Relaxed surfaces of BaMg2O3 (Immm)

Miller indices refer to the conventional cell with roughly a = 3.6 Å, b = 4.2 Å, c = 10.6 Å. A slab's termination, or an adsorbate's site, needn't be the most stable one. Unless it was free, the lattice is the bulk crystal's, which may come from another functional.

A (011) slab with OH added as an adsorbate (4 Ba, 1 H, 8 Mg and 13 O atoms, net moment 1 μB), relaxed in r2SCAN with the first 13 atoms held:
26
Lattice="5.9637 0 0 -2.165 6.8526 0 0 0 23.5665" pbc="T T F"
Ba 3.629 6.779 6.867
O 3.232 0.93 7.479
O 2.132 4.519 7.586
Mg 2.067 2.534 7.922
Mg 0.829 5.908 8.063
O 0.246 1.779 8.514
O -1.002 5.525 8.6
Mg 4.356 1.408 9.282
Mg 3.265 4.768 9.333
O 2.928 2.777 9.735
O 1.863 6.277 9.745
Ba 0.367 3.85 10.482
Ba 1.473 0.499 10.585
O 4.862 1.6 11.288
O 3.74 4.911 11.364
Mg 3.372 2.931 11.744
Mg 2.371 6.48 11.752
O 0.666 5.763 12.38
O 1.573 2.597 12.52
Mg -0.188 1.871 13.056
O 4.545 3.55 13.32
Mg -0.971 5.54 13.418
O 3.488 6.8 13.435
Ba 2.008 4.623 14.279
O -0.257 5.331 15.277
H -0.514 5.985 15.928

A (011) slab with OH added as an adsorbate (4 Ba, 1 H, 8 Mg and 13 O atoms, net moment 1 μB), relaxed in r2SCAN with the first 13 atoms held:
26
Lattice="5.9637 0 0 -2.165 6.8526 0 0 0 23.5665" pbc="T T F"
Ba 3.629 6.779 6.867
O 3.232 0.93 7.479
O 2.132 4.519 7.586
Mg 2.067 2.534 7.922
Mg 0.829 5.908 8.063
O 0.246 1.779 8.514
O -1.002 5.525 8.6
Mg 4.356 1.408 9.282
Mg 3.265 4.768 9.333
O 2.928 2.777 9.735
O 1.863 6.277 9.745
Ba 0.367 3.85 10.482
Ba 1.473 0.499 10.585
O 4.864 1.602 11.337
O 3.79 4.902 11.353
Mg 3.392 2.954 11.73
Mg 2.376 6.422 11.727
O 0.658 5.699 12.41
O 1.605 2.576 12.542
Mg -0.125 1.748 13.115
Mg -1.115 5.317 13.151
O 3.478 6.691 13.43
O 4.588 3.269 13.521
Ba 1.959 4.59 14.269
O -0.567 4.786 15.1
H -0.956 4.022 15.535

A (011) slab (4 Ba, 8 Mg and 12 O atoms), relaxed in r2SCAN with the first 13 atoms held:
24
Lattice="5.9637 0 0 -2.165 6.8526 0 0 0 23.5665" pbc="T T F"
Ba 3.629 6.779 6.867
O 3.232 0.93 7.479
O 2.132 4.519 7.586
Mg 2.067 2.534 7.922
Mg 0.829 5.908 8.063
O 0.246 1.779 8.514
O -1.002 5.525 8.6
Mg 4.356 1.408 9.282
Mg 3.265 4.768 9.333
O 2.928 2.777 9.735
O 1.863 6.277 9.745
Ba 0.367 3.85 10.482
Ba 1.473 0.499 10.585
O 4.877 1.573 11.33
O 3.769 4.923 11.325
Mg 2.371 6.435 11.736
Mg 3.448 2.94 11.787
O 1.593 2.57 12.549
O 0.672 5.684 12.467
Mg -1.157 5.294 13.004
Mg -0.226 1.813 13.144
O 3.503 6.682 13.482
O 4.574 3.419 13.591
Ba 2.005 4.424 14.196

A (001) slab with H2O added as an adsorbate (8 Ba, 2 H, 16 Mg and 25 O atoms), relaxed in r2SCAN with the first 16 atoms held:
51
Lattice="7.1865 4.1747 0 -7.1865 4.1747 0 0 0 24.3573" pbc="T T F"
O -0.001 0.003 6.742
Ba -1.797 2.087 6.718
Ba 1.797 2.077 6.718
O -3.593 4.179 6.742
O 0 4.177 6.742
O 3.593 4.179 6.742
Ba -1.796 6.262 6.717
Ba 1.796 6.253 6.717
Mg 0 0 8.741
Mg -3.593 4.175 8.741
Mg 0 4.175 8.741
Mg 3.593 4.175 8.741
O -3.593 2.087 9.008
O 0 2.087 9.008
O 3.593 2.087 9.008
O 0 6.262 9.008
O -5.387 4.177 9.735
O -1.796 4.174 9.742
O 1.796 4.174 9.745
O 5.387 4.176 9.734
Mg -1.789 2.079 10.012
Mg 1.789 2.08 10.014
Mg -1.798 6.272 10
Mg 1.798 6.271 10.002
O -1.772 2.089 12.044
Ba -3.59 4.173 11.981
Ba 0 4.194 11.967
Ba 3.591 4.174 11.988
O -1.82 6.264 12.017
O 1.818 6.268 12.022
O 1.773 2.085 12.052
Ba 0 8.338 12.062
Mg -1.818 2.09 14.121
Mg 1.819 2.089 14.135
Mg -1.823 6.254 14.076
Mg 1.821 6.256 14.084
O -1.818 4.167 14.242
O -5.451 4.194 14.319
O 1.824 4.165 14.258
O 5.444 4.192 14.284
O -0.002 6.191 14.904
O -3.599 2.095 15.009
O -3.582 6.264 15.02
O -0.001 2.28 15.138
Mg -3.617 4.177 15.143
Mg -0.001 4.273 15.104
Mg 3.634 4.182 15.158
Mg -0.017 8.088 15.352
H -0.053 1.803 16.033
O -0.241 0.607 17.03
H 0.192 0.568 17.88

A (001) slab with H2O added as an adsorbate (8 Ba, 2 H, 16 Mg and 25 O atoms), relaxed in r2SCAN with the first 16 atoms held:
51
Lattice="7.1865 4.1747 0 -7.1865 4.1747 0 0 0 24.3573" pbc="T T F"
Mg 0.001 0.001 6.717
Mg -3.594 4.175 6.717
Mg 0 4.175 6.717
Mg 3.593 4.174 6.717
O 0 2.087 6.82
O 3.593 2.088 6.821
O 0 6.263 6.82
O 3.593 6.261 6.821
O -5.389 4.175 7.58
O -1.797 4.174 7.579
O 1.796 4.175 7.58
O 5.39 4.175 7.58
Mg -1.797 2.087 7.736
Mg 1.797 2.087 7.738
Mg -1.797 6.262 7.737
Mg 1.796 6.262 7.737
O -1.796 2.088 9.828
O 1.797 2.091 9.832
O -1.797 6.262 9.828
O 1.797 6.259 9.832
Ba 0.001 0 9.872
Ba -3.594 4.175 9.872
Ba 0 4.175 9.863
Ba 3.593 4.175 9.863
Mg -1.796 2.088 11.856
Mg 1.797 2.086 11.863
Mg -1.796 6.262 11.856
Mg 1.797 6.264 11.863
O -5.389 4.176 12.121
O -1.806 4.175 12.109
O 1.797 4.175 12.135
O 5.4 4.175 12.11
O -3.589 2.086 12.867
O -0.004 2.09 12.868
O 3.598 2.09 12.867
O -0.003 6.26 12.867
Mg -7.178 4.175 13.127
Mg -3.599 4.175 13.128
Mg -0.021 4.175 13.097
Mg 3.614 4.175 13.097
Ba 1.797 2.226 15.15
O -3.542 4.177 15.125
O -0.002 4.176 15.099
O 3.595 4.177 15.099
O 7.131 4.175 15.124
Ba -1.795 2.084 15.168
Ba 1.796 6.12 15.151
Ba -1.796 6.264 15.168
H -6.209 4.175 16.322
H -4.576 4.176 16.323
O -5.395 4.179 16.946

A (001) slab with H2O added as an adsorbate (8 Ba, 2 H, 16 Mg and 25 O atoms), relaxed in r2SCAN with the first 16 atoms held:
51
Lattice="7.1865 4.1747 0 -7.1865 4.1747 0 0 0 24.3573" pbc="T T F"
Mg 0.001 0.001 6.717
Mg -3.594 4.175 6.717
Mg 0 4.175 6.717
Mg 3.593 4.174 6.717
O 0 2.087 6.82
O 3.593 2.088 6.821
O 0 6.263 6.82
O 3.593 6.261 6.821
O -5.389 4.175 7.58
O -1.797 4.174 7.579
O 1.796 4.175 7.58
O 5.39 4.175 7.58
Mg -1.797 2.087 7.736
Mg 1.797 2.087 7.738
Mg -1.797 6.262 7.737
Mg 1.796 6.262 7.737
O -1.796 2.085 9.824
O 1.804 2.09 9.842
O -1.804 6.265 9.842
O 1.795 6.259 9.824
Ba 0 0.001 9.875
Ba -3.593 4.18 9.859
Ba 0 4.175 9.875
Ba 3.593 4.17 9.861
Mg -1.802 2.086 11.846
Mg 1.802 6.261 11.847
Mg 1.794 2.088 11.893
Mg -1.794 6.263 11.893
O -5.382 4.18 12.111
O -1.804 4.18 12.112
O 1.798 4.169 12.132
O 5.388 4.169 12.132
O -3.593 2.102 12.839
O -0.021 2.085 12.853
O -3.593 6.248 12.943
O 0.021 6.26 12.854
Mg -7.164 4.173 13.118
Mg -3.594 4.176 13.085
Mg -0.023 4.173 13.118
Mg 3.593 4.182 13.102
Ba -1.723 1.984 15.121
O -3.595 3.974 15.084
O 0.019 4.161 15.119
O 7.167 4.164 15.119
O 3.594 4.257 15.081
Ba 1.721 6.156 15.124
Ba 1.809 2.239 15.299
Ba -1.809 6.418 15.298
H -3.592 4.427 15.96
O -3.592 5.659 17.127
H -3.582 5.504 18.072

A (001) slab (8 Ba, 16 Mg and 24 O atoms), relaxed in r2SCAN with the first 16 atoms held:
48
Lattice="7.1865 4.1747 0 -7.1865 4.1747 0 0 0 24.3573" pbc="T T F"
Mg 0.001 0.001 6.717
Mg -3.594 4.175 6.717
Mg 0 4.175 6.717
Mg 3.593 4.174 6.717
O 0 2.087 6.82
O 3.593 2.088 6.821
O 0 6.263 6.82
O 3.593 6.261 6.821
O -5.389 4.175 7.58
O -1.797 4.174 7.579
O 1.796 4.175 7.58
O 5.39 4.175 7.58
Mg -1.797 2.087 7.736
Mg 1.797 2.087 7.738
Mg -1.797 6.262 7.737
Mg 1.796 6.262 7.737
O -1.796 2.088 9.83
O 1.797 2.088 9.83
O -1.797 6.262 9.83
O 1.796 6.262 9.83
Ba 0.001 0.001 9.871
Ba -3.593 4.175 9.872
Ba -0.001 4.175 9.871
Ba 3.593 4.176 9.87
Mg -1.797 2.087 11.86
Mg 1.797 2.088 11.86
Mg -1.797 6.262 11.859
Mg 1.797 6.262 11.86
O -5.39 4.175 12.124
O -1.797 4.175 12.125
O 1.797 4.175 12.125
O 5.389 4.175 12.125
O -3.593 2.087 12.866
O 0 2.087 12.866
O 3.593 2.088 12.868
O 0 6.262 12.866
Mg -0.001 0.002 13.124
Mg -3.593 4.177 13.125
Mg 0.001 4.177 13.124
Mg 3.593 4.176 13.123
O -0.001 0.001 15.123
Ba -1.797 2.086 15.146
Ba 1.797 2.09 15.146
O -3.593 4.176 15.123
O 0.001 4.176 15.123
O 3.594 4.176 15.124
Ba -1.798 6.261 15.145
Ba 1.796 6.264 15.146

A (001) slab with NH3 added as an adsorbate (8 Ba, 3 H, 16 Mg, 1 N and 24 O atoms), relaxed in r2SCAN with the first 16 atoms held:
52
Lattice="7.1865 4.1747 0 -7.1865 4.1747 0 0 0 24.3573" pbc="T T F"
O -0.001 0.003 6.742
Ba -1.797 2.087 6.718
Ba 1.797 2.077 6.718
O -3.593 4.179 6.742
O 0 4.177 6.742
O 3.593 4.179 6.742
Ba -1.796 6.262 6.717
Ba 1.796 6.253 6.717
Mg 0 0 8.741
Mg -3.593 4.175 8.741
Mg 0 4.175 8.741
Mg 3.593 4.175 8.741
O -3.593 2.087 9.008
O 0 2.087 9.008
O 3.593 2.087 9.008
O 0 6.262 9.008
O -5.39 4.175 9.735
O -1.795 4.175 9.742
O 1.796 4.175 9.742
O 5.389 4.175 9.735
Mg -1.795 2.081 10.009
Mg 1.795 2.082 10.009
Mg -1.795 6.268 10.009
Mg 1.795 6.268 10.009
O -1.804 2.082 12.037
O 1.804 2.083 12.036
Ba -3.588 4.175 11.975
Ba 0 4.174 11.979
Ba 3.588 4.175 11.976
O -1.802 6.267 12.038
O 1.802 6.267 12.037
Ba 0.001 8.348 12.029
Mg -1.799 2.086 14.133
Mg 1.8 2.086 14.132
Mg -1.799 6.263 14.138
Mg 1.8 6.263 14.137
O -5.393 4.173 14.288
O -1.823 4.176 14.252
O 1.824 4.176 14.253
O 5.395 4.173 14.293
O 0.001 2.132 15.011
O 0.001 6.219 15.025
O -3.592 2.087 15.097
O 3.591 2.086 15.098
Mg -3.597 4.173 15.131
Mg 0.001 4.173 15.087
Mg 3.597 4.174 15.134
Mg 0.002 8.347 15.223
N 0.024 0.128 17.379
H -0.818 0.582 17.71
H 0.798 0.716 17.664
H 0.11 7.578 17.836

A (001) slab with NH3 added as an adsorbate (8 Ba, 3 H, 16 Mg, 1 N and 24 O atoms), relaxed in r2SCAN with the first 16 atoms held:
52
Lattice="7.1865 4.1747 0 -7.1865 4.1747 0 0 0 24.3573" pbc="T T F"
Mg 0.001 0.001 6.717
Mg -3.594 4.175 6.717
Mg 0 4.175 6.717
Mg 3.593 4.174 6.717
O 0 2.087 6.82
O 3.593 2.088 6.821
O 0 6.263 6.82
O 3.593 6.261 6.821
O -5.389 4.175 7.58
O -1.797 4.174 7.579
O 1.796 4.175 7.58
O 5.39 4.175 7.58
Mg -1.797 2.087 7.736
Mg 1.797 2.087 7.738
Mg -1.797 6.262 7.737
Mg 1.796 6.262 7.737
O -1.794 2.087 9.826
O 1.797 2.087 9.834
O -1.799 6.262 9.826
O 1.797 6.263 9.826
Ba 0 0.001 9.864
Ba -3.593 4.175 9.863
Ba 0 4.174 9.872
Ba 3.594 4.174 9.872
Mg 1.797 6.261 11.848
Mg -1.797 2.087 11.853
Mg 1.797 2.091 11.867
Mg -1.797 6.261 11.853
O -5.389 4.178 12.126
O -1.792 4.174 12.112
O 1.797 4.175 12.13
O 5.385 4.174 12.112
O 0 6.263 12.85
O -3.593 2.088 12.851
O -0.007 2.086 12.872
O -3.586 6.261 12.874
Mg -3.58 4.17 13.104
Mg 0.001 4.174 13.133
Mg 3.594 4.174 13.133
Mg 7.173 4.169 13.104
Ba -1.784 2.091 15.146
O -3.602 4.163 15.102
O -0.047 4.218 15.133
O 3.636 4.218 15.133
Ba -1.806 6.263 15.148
Ba 1.798 6.291 15.098
O 0.006 8.337 15.101
Ba 1.796 1.943 15.155
H 0.974 4.102 16.842
H 2.64 4.097 16.804
N 1.817 3.825 17.37
H 1.836 4.253 18.285

A (001) slab with NH3 added as an adsorbate (8 Ba, 3 H, 16 Mg, 1 N and 24 O atoms), relaxed in r2SCAN with the first 16 atoms held:
52
Lattice="7.1865 4.1747 0 -7.1865 4.1747 0 0 0 24.3573" pbc="T T F"
O -0.001 0.003 6.742
Ba -1.797 2.087 6.718
Ba 1.797 2.077 6.718
O -3.593 4.179 6.742
O 0 4.177 6.742
O 3.593 4.179 6.742
Ba -1.796 6.262 6.717
Ba 1.796 6.253 6.717
Mg 0 0 8.741
Mg -3.593 4.175 8.741
Mg 0 4.175 8.741
Mg 3.593 4.175 8.741
O -3.593 2.087 9.008
O 0 2.087 9.008
O 3.593 2.087 9.008
O 0 6.262 9.008
O -5.388 4.174 9.734
O -1.795 4.176 9.744
O 1.796 4.177 9.744
O 5.387 4.174 9.735
Mg -1.798 2.078 10.003
Mg 1.798 2.078 10.002
Mg -1.789 6.272 10.012
Mg 1.789 6.272 10.012
O -1.82 2.082 12.023
O 1.82 2.082 12.02
Ba -3.589 4.177 11.978
Ba -0.001 4.161 11.968
Ba 3.589 4.176 11.977
O -1.776 6.27 12.046
O 1.776 6.27 12.044
Ba 0 0.012 12.067
Mg -1.823 2.097 14.088
Mg 1.823 2.098 14.083
Mg -1.811 6.264 14.129
Mg 1.811 6.262 14.126
O -1.826 4.181 14.242
O 1.827 4.181 14.238
O -5.443 4.164 14.313
O 5.443 4.165 14.322
O 0.001 2.165 14.908
O -3.591 2.088 15.029
O 3.589 2.087 15.027
Mg 0.001 4.091 15.091
Mg -3.619 4.176 15.139
Mg 3.616 4.175 15.141
O 0.001 6.079 15.102
Mg 0.003 0.262 15.361
H 0.01 6.572 16.057
N 0.03 7.638 17.142
H 0.848 7.589 17.739
H -0.761 7.6 17.774

A (001) slab with NH3 added as an adsorbate (8 Ba, 3 H, 16 Mg, 1 N and 24 O atoms), relaxed in r2SCAN with the first 16 atoms held:
52
Lattice="7.1865 4.1747 0 -7.1865 4.1747 0 0 0 24.3573" pbc="T T F"
O -0.001 0.003 6.742
Ba -1.797 2.087 6.718
Ba 1.797 2.077 6.718
O -3.593 4.179 6.742
O 0 4.177 6.742
O 3.593 4.179 6.742
Ba -1.796 6.262 6.717
Ba 1.796 6.253 6.717
Mg 0 0 8.741
Mg -3.593 4.175 8.741
Mg 0 4.175 8.741
Mg 3.593 4.175 8.741
O -3.593 2.087 9.008
O 0 2.087 9.008
O 3.593 2.087 9.008
O 0 6.262 9.008
O -5.389 4.175 9.735
O -1.796 4.174 9.743
O 1.796 4.175 9.743
O 5.389 4.175 9.736
Mg -1.794 2.081 10.011
Mg 1.794 2.082 10.011
Mg -1.796 6.268 10.008
Mg 1.796 6.269 10.008
O -1.793 2.081 12.042
O 1.793 2.082 12.042
Ba -3.589 4.175 11.981
Ba 0 4.177 11.98
Ba 3.589 4.175 11.982
O -1.807 6.269 12.034
O 1.807 6.269 12.034
Ba 0 8.348 12.033
Mg -1.79 2.088 14.142
Mg 1.79 2.088 14.142
Mg -1.81 6.258 14.124
Mg 1.81 6.258 14.124
O -1.825 4.179 14.25
O 1.825 4.179 14.25
O -5.409 4.175 14.305
O 5.409 4.175 14.306
O 0 6.215 14.996
O -3.588 2.088 15.078
O 3.588 2.088 15.078
O 0 2.172 15.06
Mg -3.602 4.174 15.136
Mg 0 4.2 15.089
Mg 3.601 4.174 15.136
Mg 0 8.25 15.252
H 0.003 1.514 16.841
N 0.004 0.593 17.315
H -0.812 0.518 17.907
H 0.823 0.518 17.904

A (001) slab (3 Ba, 6 Mg and 9 O atoms), relaxed in r2SCAN+rVV10 with the first 6 atoms held:
18
Lattice="3.5806 0 0 0 4.1651 0 0 0 29.5984" pbc="T T F"
Mg 1.79 2.083 13.171
O 1.79 0 13.434
O 0 2.083 14.15
Mg 0 0 14.413
O 0 0 16.427
Ba 1.79 2.083 16.427
Mg 0 0 8.041
O 0 2.083 8.133
O 1.79 0 8.915
Mg 1.79 2.083 9.053
O 1.79 2.083 11.143
Ba 0 0 11.187
Mg 0 0 18.444
O 0 2.083 18.691
O 1.79 0 19.448
Mg 1.79 2.083 19.693
Ba 0 0 21.714
O 1.79 2.083 21.69

A (011) slab (8 Ba, 16 Mg and 24 O atoms), relaxed in r2SCAN+rVV10:
48
Lattice="5.9436 0 0 -2.1571 6.8286 0 0 0 31.2949" pbc="T T F"
Ba 3.624 6.763 8.109
O 3.218 0.925 8.732
O 2.143 4.511 8.81
Mg 2.064 2.536 9.164
Mg 0.836 5.878 9.298
O 0.243 1.793 9.755
O -0.989 5.483 9.83
Mg 4.344 1.405 10.532
Mg 3.264 4.754 10.568
O 2.941 2.794 10.966
O 1.877 6.24 10.984
Ba 0.356 3.848 11.744
Ba 1.447 0.471 11.797
O 4.869 1.556 12.597
O 3.783 4.933 12.611
Mg 3.436 2.964 12.98
Mg 2.368 6.379 12.968
O 1.642 2.426 13.709
O 0.583 5.788 13.711
Mg -0.136 1.844 14.451
Mg -1.21 5.24 14.451
O 4.389 3.26 14.82
O 3.332 6.688 14.802
Ba 1.845 4.339 15.64
Ba 2.914 0.919 15.655
O 0.371 1.998 16.475
O -0.73 5.399 16.493
Mg 0.025 0.018 16.844
Mg -1.048 3.414 16.844
O 3.117 2.832 17.586
O 2.019 6.299 17.584
Mg 1.323 2.295 18.315
Mg 0.234 5.708 18.327
O 0.976 0.326 18.684
O -0.11 3.703 18.698
Ba 3.312 4.788 19.498
Ba 4.403 1.411 19.55
O 1.818 2.465 20.329
O 0.725 5.847 20.311
Mg 1.495 0.504 20.727
Mg 0.415 3.854 20.762
O 4.516 3.466 21.54
O 3.591 6.604 21.464
Mg 1.766 6.209 21.997
Mg 2.695 2.722 22.131
O 2.616 0.747 22.485
O 1.541 4.334 22.563
Ba -1.022 5.324 23.186

A (010) slab (5 Ba, 10 Mg and 15 O atoms), relaxed in r2SCAN+rVV10:
30
Lattice="3.5806 0 0 0 10.5421 0 0 0 24.1302" pbc="T T F"
O 0 3.016 7.857
Ba 1.79 5.271 7.936
O 0 7.526 7.857
Mg 1.79 1.942 7.967
Mg 1.79 8.6 7.967
O 1.79 0 8.063
O 0 5.271 9.898
Ba 0 0 9.957
O 1.79 2.338 9.998
Mg 0 3.255 9.969
Mg 0 7.287 9.969
O 1.79 8.204 9.998
O 1.79 0 12.065
Mg 1.79 2.02 12.065
O 0 3.052 12.065
Ba 1.79 5.271 12.065
O 0 7.49 12.065
Mg 1.79 8.522 12.065
O 1.79 2.338 14.132
O 1.79 8.204 14.132
Ba 0 0 14.174
Mg 0 3.255 14.161
O 0 5.271 14.233
Mg 0 7.287 14.161
O 1.79 0 16.067
Mg 1.79 1.942 16.163
Ba 1.79 5.271 16.194
Mg 1.79 8.6 16.163
O 0 3.016 16.274
O 0 7.526 16.274

A (105) slab (12 Ba, 24 Mg and 36 O atoms), relaxed in r2SCAN+rVV10:
72
Lattice="8.3302 0 0 -2.0825 10.3882 0 0 0 26.701" pbc="T T F"
Ba 6.245 10.173 8.013
O 2.062 4.608 8.711
O 0.001 2.507 8.796
O 6.275 4.613 8.775
O -0.203 8.836 8.829
O 4.374 8.832 8.829
Mg 2.138 2.64 8.851
Mg 6.196 2.65 8.865
O 4.168 2.662 8.914
Mg 0.028 4.554 8.988
Mg 4.134 4.626 8.986
Ba 2.086 7.58 9.273
Ba 6.274 7.155 9.727
O 2.076 1.552 10.491
O 6.257 1.552 10.497
Mg 0.018 9.871 10.521
Mg 4.152 9.87 10.519
Mg 4.165 1.575 10.644
O 0.042 5.711 10.616
O 4.116 5.788 10.575
Mg 0.003 1.648 10.726
O 2.084 9.957 10.781
O 6.249 10.05 10.783
Ba 2.104 4.335 11.616
Ba 6.223 4.224 11.681
Mg 0.031 6.785 12.329
Mg 4.134 6.812 12.301
O -0.01 8.829 12.291
O 4.175 8.839 12.296
O -0.006 2.709 12.427
O 4.172 2.658 12.426
Mg 2.084 8.952 12.503
Mg 6.247 8.962 12.495
O 6.254 6.911 12.568
O 2.077 6.943 12.672
Ba 2.097 1.167 13.332
Ba 6.233 1.097 13.369
O 4.171 5.709 14.029
O -0.006 5.741 14.133
Mg 0.001 3.69 14.206
Mg 4.163 3.7 14.198
O 6.254 9.942 14.274
O 2.076 9.994 14.275
O 2.072 3.813 14.405
O 6.257 3.822 14.41
Mg 2.114 5.839 14.4
Mg 6.217 5.867 14.372
Ba 0.025 8.427 15.02
Ba 4.143 8.317 15.085
O -0.002 2.601 15.918
O 4.164 2.695 15.92
Mg -0.003 0.615 15.975
Mg 4.165 0.689 16.057
O 2.132 6.864 16.126
O 6.206 6.941 16.085
O 2.073 0.712 16.204
O 6.254 0.712 16.21
Mg 2.096 2.782 16.182
Mg 6.23 2.781 16.18
Ba -0.026 5.497 16.974
Ba 4.162 5.072 17.428
Mg 2.114 8.025 17.715
Mg 6.22 8.098 17.713
Mg 0.052 10.002 17.836
O 2.08 9.989 17.787
O 1.874 3.82 17.872
O 6.45 3.816 17.872
O -0.028 8.039 17.926
Mg 4.109 10.012 17.85
O 6.246 10.145 17.905
O 4.186 8.044 17.99
Ba 0.002 2.479 18.688

A (001) slab (4 Ba, 8 Mg and 12 O atoms), relaxed in r2SCAN+rVV10 with the first 8 atoms held:
24
Lattice="3.5806 0 0 0 4.1651 0 0 0 34.8694" pbc="T T F"
O 0 2.083 14.15
Mg 0 0 14.413
O 0 0 16.427
Ba 1.79 2.083 16.427
Mg 0 0 18.442
O 0 2.083 18.705
O 1.79 0 19.421
Mg 1.79 2.083 19.684
Mg 0 0 8.037
O 0 2.083 8.127
O 1.79 0 8.911
Mg 1.79 2.083 9.048
O 1.79 2.083 11.137
Ba 0 0 11.183
Mg 1.79 2.083 13.163
O 1.79 0 13.438
Ba 0 0 21.696
O 1.79 2.083 21.7
Mg 1.79 2.083 23.715
O 1.79 0 23.962
O 0 2.083 24.719
Mg 0 0 24.965
O 0 0 26.961
Ba 1.79 2.083 26.986
